Relaxed structures from a DFT study of C2H6 adsorbed on Ru(0001) precovered with 11.8 O per nm²

They can include metastable forms and reference structures, such as a clean host or a free molecule. Learned potentials proposed many of the starting structures, and made any amorphous part.

A slab (C2H6O12Ru64), relaxed in rev-vdW-DF2 with the first 32 atoms held:
84
Lattice="10.8425 0 0 -5.4212 9.3898 0 0 0 25" pbc="T T F"
Ru 0 1.565 6
Ru 2.711 1.565 6
Ru 5.421 1.565 6
Ru 8.132 1.565 6
Ru -1.355 3.912 6
Ru 1.355 3.912 6
Ru 4.066 3.912 6
Ru 6.777 3.912 6
Ru -2.711 6.26 6
Ru 0 6.26 6
Ru 2.711 6.26 6
Ru 5.421 6.26 6
Ru -4.066 8.607 6
Ru -1.355 8.607 6
Ru 1.355 8.607 6
Ru 4.066 8.607 6
Ru 1.355 0.783 8.138
Ru 4.066 0.783 8.138
Ru 6.777 0.783 8.138
Ru 9.487 0.783 8.138
Ru 0 3.13 8.138
Ru 2.711 3.13 8.138
Ru 5.421 3.13 8.138
Ru 8.132 3.13 8.138
Ru -1.355 5.477 8.138
Ru 1.355 5.477 8.138
Ru 4.066 5.477 8.138
Ru 6.777 5.477 8.138
Ru -2.711 7.825 8.138
Ru 0 7.825 8.138
Ru 2.711 7.825 8.138
Ru 5.421 7.825 8.138
Ru -0.008 1.584 10.258
Ru 2.705 1.569 10.313
Ru 5.413 1.584 10.258
Ru 8.125 1.569 10.313
Ru -1.341 3.904 10.255
Ru 1.335 3.91 10.258
Ru 4.08 3.904 10.256
Ru 6.756 3.91 10.258
Ru -2.719 6.279 10.258
Ru -0.006 6.263 10.313
Ru 2.703 6.279 10.258
Ru 5.415 6.264 10.313
Ru -4.052 8.599 10.256
Ru -1.376 8.605 10.258
Ru 1.369 8.599 10.256
Ru 4.045 8.605 10.258
Ru 1.375 0.789 12.426
Ru 4.045 0.794 12.431
Ru 6.795 0.79 12.426
Ru 9.466 0.794 12.429
Ru 2.712 3.11 12.427
Ru 8.134 3.111 12.426
Ru -1.337 5.485 12.427
Ru 1.334 5.489 12.431
Ru 4.084 5.485 12.427
Ru 6.756 5.49 12.43
Ru 0.001 7.805 12.426
Ru 5.424 7.805 12.427
Ru -0.004 3.134 12.46
Ru 5.418 3.132 12.462
Ru -2.715 7.827 12.462
Ru 2.707 7.827 12.461
O 0.005 1.556 13.653
O 5.423 1.555 13.658
O -1.362 3.917 13.665
O 1.364 3.915 13.659
O 4.058 3.917 13.665
O 6.785 3.917 13.658
O -2.708 6.25 13.659
O 2.713 6.25 13.658
O -4.074 8.612 13.666
O -1.346 8.61 13.659
O 1.346 8.609 13.664
O 4.076 8.609 13.658
H 8.159 1.684 15.085
H 10.034 0.31 16.134
C 8.138 1.39 16.149
H 7.504 0.494 16.224
H -0.659 2.026 16.562
C 9.548 1.136 16.674
H 7.639 2.206 16.692
H 9.531 0.87 17.741

A slab (C2H6O12Ru64), relaxed in rev-vdW-DF2 with the first 32 atoms held:
84
Lattice="10.8425 0 0 -5.4212 9.3898 0 0 0 25" pbc="T T F"
Ru 0 1.565 6
Ru 2.711 1.565 6
Ru 5.421 1.565 6
Ru 8.132 1.565 6
Ru -1.355 3.912 6
Ru 1.355 3.912 6
Ru 4.066 3.912 6
Ru 6.777 3.912 6
Ru -2.711 6.26 6
Ru 0 6.26 6
Ru 2.711 6.26 6
Ru 5.421 6.26 6
Ru -4.066 8.607 6
Ru -1.355 8.607 6
Ru 1.355 8.607 6
Ru 4.066 8.607 6
Ru 1.355 0.783 8.138
Ru 4.066 0.783 8.138
Ru 6.777 0.783 8.138
Ru 9.487 0.783 8.138
Ru 0 3.13 8.138
Ru 2.711 3.13 8.138
Ru 5.421 3.13 8.138
Ru 8.132 3.13 8.138
Ru -1.355 5.477 8.138
Ru 1.355 5.477 8.138
Ru 4.066 5.477 8.138
Ru 6.777 5.477 8.138
Ru -2.711 7.825 8.138
Ru 0 7.825 8.138
Ru 2.711 7.825 8.138
Ru 5.421 7.825 8.138
Ru -0.008 1.584 10.258
Ru 2.705 1.569 10.313
Ru 5.413 1.584 10.258
Ru 8.125 1.569 10.313
Ru -1.341 3.904 10.255
Ru 1.335 3.91 10.258
Ru 4.08 3.904 10.256
Ru 6.756 3.91 10.258
Ru -2.719 6.279 10.258
Ru -0.006 6.263 10.313
Ru 2.703 6.279 10.258
Ru 5.415 6.263 10.313
Ru -4.051 8.599 10.256
Ru -1.376 8.605 10.258
Ru 1.37 8.599 10.256
Ru 4.045 8.605 10.258
Ru 1.375 0.789 12.426
Ru 4.045 0.794 12.431
Ru 6.795 0.79 12.426
Ru 9.466 0.794 12.429
Ru 2.712 3.11 12.427
Ru 8.134 3.11 12.425
Ru -1.337 5.485 12.427
Ru 1.335 5.489 12.431
Ru 4.084 5.485 12.427
Ru 6.756 5.49 12.43
Ru 0.001 7.805 12.426
Ru 5.424 7.804 12.427
Ru -0.004 3.133 12.46
Ru 5.418 3.132 12.462
Ru -2.714 7.827 12.462
Ru 2.707 7.826 12.461
O 0.005 1.556 13.653
O 5.423 1.555 13.658
O -1.362 3.917 13.665
O 1.365 3.915 13.659
O 4.058 3.917 13.665
O 6.786 3.917 13.658
O -2.708 6.25 13.659
O 2.713 6.25 13.659
O -4.074 8.611 13.667
O -1.346 8.61 13.659
O 1.346 8.609 13.664
O 4.076 8.608 13.657
H 8.213 1.718 15.134
H 10.106 0.288 16.08
H 7.574 0.415 16.154
C 8.189 1.327 16.165
C 9.598 1.055 16.683
H -0.624 1.964 16.654
H 7.667 2.078 16.776
H 9.577 0.699 17.723

A slab (C2H6O12Ru64), relaxed in rev-vdW-DF2 with the first 32 atoms held:
84
Lattice="10.8425 0 0 -5.4212 9.3898 0 0 0 25" pbc="T T F"
Ru 0 1.565 6
Ru 2.711 1.565 6
Ru 5.421 1.565 6
Ru 8.132 1.565 6
Ru -1.355 3.912 6
Ru 1.355 3.912 6
Ru 4.066 3.912 6
Ru 6.777 3.912 6
Ru -2.711 6.26 6
Ru 0 6.26 6
Ru 2.711 6.26 6
Ru 5.421 6.26 6
Ru -4.066 8.607 6
Ru -1.355 8.607 6
Ru 1.355 8.607 6
Ru 4.066 8.607 6
Ru 1.355 0.783 8.138
Ru 4.066 0.783 8.138
Ru 6.777 0.783 8.138
Ru 9.487 0.783 8.138
Ru 0 3.13 8.138
Ru 2.711 3.13 8.138
Ru 5.421 3.13 8.138
Ru 8.132 3.13 8.138
Ru -1.355 5.477 8.138
Ru 1.355 5.477 8.138
Ru 4.066 5.477 8.138
Ru 6.777 5.477 8.138
Ru -2.711 7.825 8.138
Ru 0 7.825 8.138
Ru 2.711 7.825 8.138
Ru 5.421 7.825 8.138
Ru 0.013 1.557 10.256
Ru 2.69 1.562 10.258
Ru 5.435 1.557 10.256
Ru 8.112 1.562 10.258
Ru -1.363 3.931 10.258
Ru 1.349 3.916 10.313
Ru 4.058 3.932 10.258
Ru 6.771 3.916 10.313
Ru -2.697 6.252 10.256
Ru -0.02 6.257 10.258
Ru 2.725 6.252 10.255
Ru 5.401 6.257 10.258
Ru -4.074 8.627 10.258
Ru -1.361 8.611 10.313
Ru 1.348 8.627 10.258
Ru 4.06 8.611 10.313
Ru 4.067 0.762 12.427
Ru 9.489 0.762 12.427
Ru 0.018 3.138 12.428
Ru 2.69 3.142 12.43
Ru 5.439 3.139 12.427
Ru 8.111 3.142 12.431
Ru 1.357 5.457 12.427
Ru 6.777 5.457 12.426
Ru -2.692 7.834 12.427
Ru -0.021 7.836 12.43
Ru 2.729 7.833 12.427
Ru 5.401 7.836 12.43
Ru 1.351 0.785 12.462
Ru 6.772 0.785 12.461
Ru -1.36 5.48 12.461
Ru 4.062 5.48 12.461
O -0.008 1.569 13.665
O 2.719 1.569 13.658
O 5.413 1.571 13.665
O 8.14 1.567 13.659
O -1.353 3.904 13.659
O 4.068 3.903 13.659
O -2.72 6.263 13.664
O 0.01 6.262 13.658
O 2.702 6.264 13.665
O 5.429 6.263 13.659
O -4.065 8.598 13.658
O 1.36 8.598 13.658
H -0.416 8.74 15.647
H -1.825 7.667 15.806
H 3.383 0.04 15.876
C -1.375 8.602 16.172
C -1.17 8.564 17.684
H -0.507 7.738 17.978
H 4.701 0.108 18.05
H -2.125 8.427 18.212

A slab (C2H6O12Ru64), relaxed in rev-vdW-DF2 with the first 32 atoms held:
84
Lattice="10.8425 0 0 -5.4212 9.3898 0 0 0 25" pbc="T T F"
Ru 0 1.565 6
Ru 2.711 1.565 6
Ru 5.421 1.565 6
Ru 8.132 1.565 6
Ru -1.355 3.912 6
Ru 1.355 3.912 6
Ru 4.066 3.912 6
Ru 6.777 3.912 6
Ru -2.711 6.26 6
Ru 0 6.26 6
Ru 2.711 6.26 6
Ru 5.421 6.26 6
Ru -4.066 8.607 6
Ru -1.355 8.607 6
Ru 1.355 8.607 6
Ru 4.066 8.607 6
Ru 1.355 0.783 8.138
Ru 4.066 0.783 8.138
Ru 6.777 0.783 8.138
Ru 9.487 0.783 8.138
Ru 0 3.13 8.138
Ru 2.711 3.13 8.138
Ru 5.421 3.13 8.138
Ru 8.132 3.13 8.138
Ru -1.355 5.477 8.138
Ru 1.355 5.477 8.138
Ru 4.066 5.477 8.138
Ru 6.777 5.477 8.138
Ru -2.711 7.825 8.138
Ru 0 7.825 8.138
Ru 2.711 7.825 8.138
Ru 5.421 7.825 8.138
Ru 0.014 1.557 10.256
Ru 2.69 1.562 10.258
Ru 5.435 1.557 10.256
Ru 8.111 1.563 10.258
Ru -1.363 3.931 10.258
Ru 1.349 3.916 10.313
Ru 4.058 3.932 10.258
Ru 6.771 3.916 10.313
Ru -2.696 6.252 10.256
Ru -0.02 6.258 10.258
Ru 2.725 6.252 10.255
Ru 5.401 6.257 10.258
Ru -4.074 8.626 10.258
Ru -1.362 8.611 10.313
Ru 1.347 8.626 10.258
Ru 4.06 8.611 10.313
Ru 4.068 0.763 12.426
Ru 9.489 0.763 12.427
Ru 0.018 3.138 12.427
Ru 2.69 3.143 12.43
Ru 5.439 3.139 12.426
Ru 8.111 3.142 12.431
Ru 1.358 5.457 12.426
Ru 6.778 5.457 12.426
Ru -2.692 7.833 12.426
Ru -0.021 7.837 12.43
Ru 2.729 7.832 12.426
Ru 5.4 7.837 12.43
Ru 1.352 0.785 12.461
Ru 6.773 0.785 12.461
Ru -1.359 5.479 12.461
Ru 4.062 5.479 12.462
O -0.007 1.569 13.665
O 2.72 1.569 13.657
O 5.414 1.571 13.664
O 8.141 1.568 13.658
O -1.353 3.903 13.658
O 4.068 3.903 13.659
O -2.719 6.263 13.664
O 0.011 6.262 13.657
O 2.703 6.264 13.665
O 5.431 6.263 13.659
O -4.065 8.597 13.657
O 1.359 8.597 13.657
H -2.219 9.097 15.688
H -0.441 9.107 15.745
H -1.323 7.563 15.759
C -1.34 8.6 16.129
C -1.391 8.644 17.654
H 4.012 0.289 18.023
H -2.289 8.138 18.038
H -0.515 8.148 18.097

A slab (C2H6O12Ru64), relaxed in rev-vdW-DF2 with the first 32 atoms held:
84
Lattice="10.8425 0 0 -5.4212 9.3898 0 0 0 25" pbc="T T F"
Ru 0 1.565 6
Ru 2.711 1.565 6
Ru 5.421 1.565 6
Ru 8.132 1.565 6
Ru -1.355 3.912 6
Ru 1.355 3.912 6
Ru 4.066 3.912 6
Ru 6.777 3.912 6
Ru -2.711 6.26 6
Ru 0 6.26 6
Ru 2.711 6.26 6
Ru 5.421 6.26 6
Ru -4.066 8.607 6
Ru -1.355 8.607 6
Ru 1.355 8.607 6
Ru 4.066 8.607 6
Ru 1.355 0.783 8.138
Ru 4.066 0.783 8.138
Ru 6.777 0.783 8.138
Ru 9.487 0.783 8.138
Ru 0 3.13 8.138
Ru 2.711 3.13 8.138
Ru 5.421 3.13 8.138
Ru 8.132 3.13 8.138
Ru -1.355 5.477 8.138
Ru 1.355 5.477 8.138
Ru 4.066 5.477 8.138
Ru 6.777 5.477 8.138
Ru -2.711 7.825 8.138
Ru 0 7.825 8.138
Ru 2.711 7.825 8.138
Ru 5.421 7.825 8.138
Ru -0.008 1.584 10.258
Ru 2.704 1.569 10.313
Ru 5.413 1.584 10.258
Ru 8.126 1.569 10.313
Ru -1.341 3.904 10.256
Ru 1.335 3.91 10.258
Ru 4.08 3.905 10.255
Ru 6.756 3.91 10.258
Ru -2.719 6.279 10.258
Ru -0.006 6.264 10.313
Ru 2.703 6.279 10.258
Ru 5.415 6.264 10.313
Ru -4.052 8.599 10.256
Ru -1.376 8.605 10.258
Ru 1.37 8.599 10.256
Ru 4.045 8.605 10.258
Ru 1.374 0.79 12.426
Ru 4.045 0.795 12.431
Ru 6.794 0.791 12.425
Ru 9.467 0.795 12.43
Ru 2.713 3.111 12.427
Ru 8.134 3.11 12.425
Ru -1.337 5.486 12.427
Ru 1.334 5.49 12.431
Ru 4.084 5.486 12.427
Ru 6.756 5.491 12.43
Ru 0.002 7.805 12.427
Ru 5.423 7.805 12.427
Ru -0.003 3.132 12.46
Ru 5.416 3.131 12.46
Ru -2.714 7.827 12.462
Ru 2.707 7.827 12.462
O 0.005 1.555 13.657
O 5.422 1.556 13.658
O -1.361 3.918 13.663
O 1.365 3.915 13.659
O 4.059 3.917 13.665
O 6.784 3.917 13.654
O -2.708 6.25 13.66
O 2.713 6.251 13.658
O -4.074 8.612 13.666
O -1.346 8.61 13.659
O 1.346 8.611 13.664
O 4.076 8.61 13.658
H 7.951 1.551 15.127
H 8.321 3.884 16.092
H 9.395 1.587 16.156
C 8.301 1.703 16.162
C 7.879 3.072 16.688
H 6.786 3.194 16.654
H 7.877 0.885 16.762
H 8.199 3.212 17.73
